Relaxed structures: bilayer CoTe

The layers stand free in vacuum.

One layer alone (2 Co and 2 Te atoms), relaxed in r2SCAN+rVV10:
4
Lattice="3.6679 0 0 0 3.6679 0 0 0 25.92" pbc="T T F"
Te 1.834 0 14.5
Co 0 0 16.296
Co 1.834 1.834 16.296
Te 0 1.834 18.093
